Relaxed crystal structures

ScTaCN (P4/nmm), relaxed in r2SCAN:
{"group": "P4/nmm", "origin": 2, "cell": {"a": 3.155, "c": 8.982}, "sites": [["Sc", "2c", 0.25, 0.25, 0.1243], ["C", "2c", 0.25, 0.25, 0.3773], ["Ta", "2c", 0.25, 0.25, 0.6232], ["N", "2c", 0.25, 0.25, 0.873]]}

Hf7C5Bi4 (P-3m1), relaxed in r2SCAN:
{"group": "P-3m1", "cell": {"a": 3.349, "c": 30.85}, "sites": [["Hf", "1a", 0, 0, 0], ["C", "2d", "1/3", "2/3", 0.0445], ["Hf", "2d", "2/3", "1/3", 0.0818], ["Bi", "2c", 0, 0, 0.163], ["Bi", "2d", "1/3", "2/3", 0.2942], ["Hf", "2c", 0, 0, 0.3754], ["C", "2d", "2/3", "1/3", 0.4121], ["Hf", "2d", "1/3", "2/3", 0.4585], ["C", "1b", 0, 0, 0.5]]}

Hf7Sn4C5 (P-3m1), no spin, relaxed in r2SCAN:
{"group": "P-3m1", "cell": {"a": 3.332, "c": 27.663}, "sites": [["Hf", "1a", 0, 0, 0], ["C", "2d", "1/3", "2/3", 0.0496], ["Hf", "2d", "2/3", "1/3", 0.0914], ["Sn", "2c", 0, 0, 0.1787], ["Sn", "2d", "1/3", "2/3", 0.2736], ["Hf", "2c", 0, 0, 0.361], ["C", "2d", "2/3", "1/3", 0.4016], ["Hf", "2d", "1/3", "2/3", 0.4538], ["C", "1b", 0, 0, 0.5]]}

Hf5C4Bi3 (C2/m), relaxed in r2SCAN:
{"group": "C2/m", "cell": {"a": 5.758, "b": 3.331, "c": 23.544, "beta": 94.35}, "sites": [["Hf", "2a", 0, 0, 0], ["Hf", "4i", 0.2649, 0, 0.7789], ["Hf", "4i", 0.3676, 0, 0.1108], ["C", "4i", 0.0536, 0, 0.1725], ["C", "4i", 0.3156, 0, 0.9429], ["Bi", "2c", 0, 0, 0.5], ["Bi", "4i", 0.4346, 0, 0.3286]]}

Hf18C14Bi6NI (P31m), relaxed in r2SCAN:
{"group": "P31m", "cell": {"a": 5.735, "c": 24.747}, "sites": [["C", "3c", 0.6667, 0, 0], ["Hf", "1a", 0, 0, 0.0545], ["Hf", "2b", "1/3", "2/3", 0.0547], ["C", "3c", 0.3343, 0, 0.1086], ["Hf", "3c", 0.6667, 0, 0.1605], ["C", "1a", 0, 0, 0.2186], ["C", "2b", "1/3", "2/3", 0.2186], ["Hf", "3c", 0.333, 0, 0.2653], ["Bi", "3c", 0.6647, 0, 0.3687], ["I", "1a", 0, 0, 0.5009], ["Bi", "3c", 0.6645, 0, 0.6335], ["Hf", "1a", 0, 0, 0.7358], ["Hf", "2b", "1/3", "2/3", 0.737], ["C", "3c", 0.3327, 0, 0.7843], ["Hf", "3c", 0.667, 0, 0.8407], ["N", "1a", 0, 0, 0.893], ["C", "2b", "1/3", "2/3", 0.893], ["Hf", "3c", 0.3349, 0, 0.9478]]}

Hf21C15Bi12O (P31m), no spin, relaxed in r2SCAN:
{"group": "P31m", "cell": {"a": 5.796, "c": 30.912}, "sites": [["Hf", "1a", 0, 0, 0], ["Hf", "2b", "1/3", "2/3", 0.0016], ["C", "3c", 0.3333, 0, 0.0455], ["Hf", "3c", 0.6801, 0, 0.0833], ["O", "1a", 0, 0, 0.1183], ["Bi", "1a", 0, 0, 0.1925], ["Bi", "2b", "1/3", "2/3", 0.167], ["Bi", "3c", 0.3337, 0, 0.2966], ["Hf", "1a", 0, 0, 0.3772], ["Hf", "2b", "1/3", "2/3", 0.3772], ["C", "3c", 0.6664, 0, 0.4139], ["Hf", "3c", 0.3333, 0, 0.4603], ["C", "1a", 0, 0, 0.5016], ["C", "2b", "1/3", "2/3", 0.5017], ["Hf", "3c", 0.6666, 0, 0.5431], ["C", "3c", 0.3333, 0, 0.5894], ["Hf", "1a", 0, 0, 0.6261], ["Hf", "2b", "1/3", "2/3", 0.6261], ["Bi", "3c", 0.667, 0, 0.7072], ["Bi", "1a", 0, 0, 0.8382], ["Bi", "2b", "1/3", "2/3", 0.8381], ["Hf", "3c", 0.3345, 0, 0.9194], ["C", "3c", 0.6664, 0, 0.9565]]}

Sc2Hf2C3Cl2 (P-3m1), relaxed in r2SCAN:
{"group": "P-3m1", "cell": {"a": 3.343, "c": 14.569}, "sites": [["C", "1a", 0, 0, 0], ["Hf", "2d", "1/3", "2/3", 0.0915], ["C", "2d", "2/3", "1/3", 0.1836], ["Sc", "2c", 0, 0, 0.2685], ["Cl", "2d", "1/3", "2/3", 0.3845]]}

KSc8Hf4C9Cl6 (C2/m), relaxed in r2SCAN:
{"group": "C2/m", "cell": {"a": 5.812, "b": 10.081, "c": 16.171, "beta": 90.06}, "sites": [["C", "2a", 0, 0, 0], ["C", "4g", 0, 0.3271, 0], ["Sc", "4i", 0.3342, 0, 0.0823], ["Hf", "8j", 0.3327, 0.3339, 0.0818], ["C", "4i", 0.6722, 0, 0.1665], ["C", "8j", 0.6637, 0.3304, 0.1676], ["Sc", "4i", 0.0022, 0, 0.2392], ["Sc", "8j", -0.0011, 0.3337, 0.2392], ["Cl", "4i", 0.3359, 0, 0.3494], ["Cl", "8j", 0.3328, 0.3327, 0.3492], ["K", "2c", 0, 0, 0.5]]}

ScTiTa2C3N (P4/nmm), relaxed in r2SCAN:
{"group": "P4/nmm", "origin": 2, "cell": {"a": 3.136, "c": 17.802}, "sites": [["Sc", "2c", 0.25, 0.25, 0.063], ["C", "2c", 0.25, 0.25, 0.189], ["Ta", "2c", 0.25, 0.25, 0.3095], ["C", "2c", 0.25, 0.25, 0.4373], ["Ta", "2c", 0.25, 0.25, 0.5635], ["C", "2c", 0.25, 0.25, 0.6899], ["Ti", "2c", 0.25, 0.25, 0.8138], ["N", "2c", 0.25, 0.25, 0.9352]]}

ScTiNb2C3N (P4/nmm), relaxed in r2SCAN:
{"group": "P4/nmm", "origin": 2, "cell": {"a": 3.144, "c": 17.831}, "sites": [["Sc", "2c", 0.25, 0.25, 0.0627], ["C", "2c", 0.25, 0.25, 0.1884], ["Nb", "2c", 0.25, 0.25, 0.3096], ["C", "2c", 0.25, 0.25, 0.4372], ["Nb", "2c", 0.25, 0.25, 0.5635], ["C", "2c", 0.25, 0.25, 0.6909], ["Ti", "2c", 0.25, 0.25, 0.814], ["N", "2c", 0.25, 0.25, 0.9354]]}

KSc12Hf6C8N7Cl6 (P31m), relaxed in r2SCAN:
{"group": "P31m", "cell": {"a": 5.723, "c": 21.298}, "sites": [["C", "3c", 0.6669, 0, 0], ["Hf", "1a", 0, 0, 0.0631], ["Hf", "2b", "1/3", "2/3", 0.0633], ["C", "3c", 0.3336, 0, 0.1264], ["Sc", "3c", 0.6667, 0, 0.1834], ["N", "1a", 0, 0, 0.2572], ["N", "2b", "1/3", "2/3", 0.2573], ["Sc", "3c", 0.3331, 0, 0.3022], ["Cl", "3c", 0.6644, 0, 0.3875], ["K", "1a", 0, 0, 0.5005], ["Cl", "3c", 0.6637, 0, 0.616], ["Sc", "1a", 0, 0, 0.6999], ["Sc", "2b", "1/3", "2/3", 0.7013], ["N", "3c", 0.3314, 0, 0.7467], ["Sc", "3c", 0.6689, 0, 0.8192], ["N", "1a", 0, 0, 0.8747], ["C", "2b", "1/3", "2/3", 0.875], ["Hf", "3c", 0.3346, 0, 0.9394]]}

Sc4Ti4Nb8C12ON4 (Cm), no spin, relaxed in r2SCAN:
{"group": "Cm", "cell": {"a": 6.314, "b": 6.285, "c": 18.447, "beta": 90.6}, "sites": [["Sc", "2a", 0, 0, 0], ["Sc", "2a", 0.4959, 0, 0.9876], ["Sc", "4b", 0.246, 0.25, 0.8717], ["Ti", "2a", 0.493, 0, 0.7517], ["Ti", "2a", 0.993, 0, 0.7532], ["Ti", "4b", 0.2176, 0.2473, 0.149], ["Nb", "2a", 0.4786, 0, 0.2677], ["Nb", "2a", 0.4863, 0, 0.51], ["Nb", "2a", 0.9774, 0, 0.2641], ["Nb", "2a", 0.986, 0, 0.5096], ["Nb", "4b", 0.2315, 0.2497, 0.3866], ["Nb", "4b", 0.2395, 0.2499, 0.6322], ["C", "2a", 0.4461, 0, 0.1493], ["C", "2a", 0.4815, 0, 0.3878], ["C", "2a", 0.4894, 0, 0.6324], ["C", "2a", 0.9818, 0, 0.387], ["C", "2a", 0.9893, 0, 0.1421], ["C", "2a", 0.9894, 0, 0.6322], ["C", "4b", 0.2267, 0.2497, 0.2639], ["C", "4b", 0.2358, 0.2499, 0.5087], ["C", "4b", 0.2429, 0.2497, 0.7493], ["O", "2a", 0.5947, 0, 0.0957], ["N", "2a", 0.4973, 0, 0.8679], ["N", "2a", 0.9954, 0, 0.8673], ["N", "4b", 0.253, 0.2437, 0.9908]]}

ScTiNb2C3N (P21/m), relaxed in r2SCAN:
{"group": "P2_1/m", "cell": {"a": 6.276, "b": 3.14, "c": 17.861, "beta": 89.98}, "sites": [["Sc", "2e", 0.1269, 0.25, 0.0627], ["Sc", "2e", 0.6229, 0.25, 0.0628], ["C", "2e", 0.128, 0.25, 0.1895], ["C", "2e", 0.6216, 0.25, 0.1895], ["Nb", "2e", 0.1252, 0.25, 0.3132], ["Nb", "2e", 0.6245, 0.25, 0.3138], ["C", "2e", 0.1212, 0.25, 0.4396], ["C", "2e", 0.6292, 0.25, 0.4387], ["Ti", "2e", 0.1234, 0.25, 0.562], ["Nb", "2e", 0.6267, 0.25, 0.5615], ["C", "2e", 0.1247, 0.25, 0.6855], ["C", "2e", 0.6256, 0.25, 0.6879], ["Nb", "2e", 0.1255, 0.25, 0.8105], ["Ti", "2e", 0.6249, 0.25, 0.811], ["N", "2e", 0.125, 0.25, 0.936], ["N", "2e", 0.6251, 0.25, 0.9361]]}

ScTiNb2C3N (R3m), relaxed in r2SCAN:
{"group": "R3m", "cell": {"a": 3.146, "c": 61.679}, "sites": [["Sc", "3a", 0, 0, 0], ["N", "3a", 0, 0, 0.6883], ["Sc", "3a", 0, 0, 0.3754], ["N", "3a", 0, 0, 0.0637], ["Ti", "3a", 0, 0, 0.7502], ["C", "3a", 0, 0, 0.4361], ["Nb", "3a", 0, 0, 0.1239], ["C", "3a", 0, 0, 0.8118], ["Nb", "3a", 0, 0, 0.4993], ["C", "3a", 0, 0, 0.187], ["Ti", "3a", 0, 0, 0.8737], ["C", "3a", 0, 0, 0.5604], ["Nb", "3a", 0, 0, 0.2481], ["C", "3a", 0, 0, 0.9357], ["Nb", "3a", 0, 0, 0.6235], ["C", "3a", 0, 0, 0.3107]]}
